Relaxed structures: Au3In with Pt on 2 of 18 Au sites and Al on 3 of 6 In sites

The cell and atoms relaxed within their starting symmetry. The learned potential PET-MAD chose the sites of any additives.

The crystal (Al3Au16In3Pt2), relaxed in r2SCAN:
24
Lattice="6.8233 -0.3724 0.2254 2.7499 6.9782 -0.1507 0.7825 1.1752 8.848" pbc="T T T"
Au 2.109 3.308 0.271
Au 4.18 5.529 0.344
Au 8.54 6.451 0.27
In 6.136 2.188 1.13
Au 3.543 0.941 1.345
Au 6.352 5.237 2.224
Au 0.924 0.771 2.33
Au 3.912 3.497 2.433
Al 9.059 5.191 2.472
Au 7.906 3.069 3.453
Al 5.97 7.29 3.826
Au 5.511 1.507 3.968
Pt 3.994 5.681 4.126
Pt 7.85 5.734 4.618
Al 5.85 4.096 4.776
Au 3.492 3.022 5.236
Au 1.182 1.295 5.28
Au 5.657 6.236 6.442
Au 7.766 3.445 6.523
In 2.909 5.862 6.616
Au 5.364 0.84 6.741
Au 5.196 3.51 7.6
In 2.649 1.965 7.763
Au 7.434 5.535 8.437
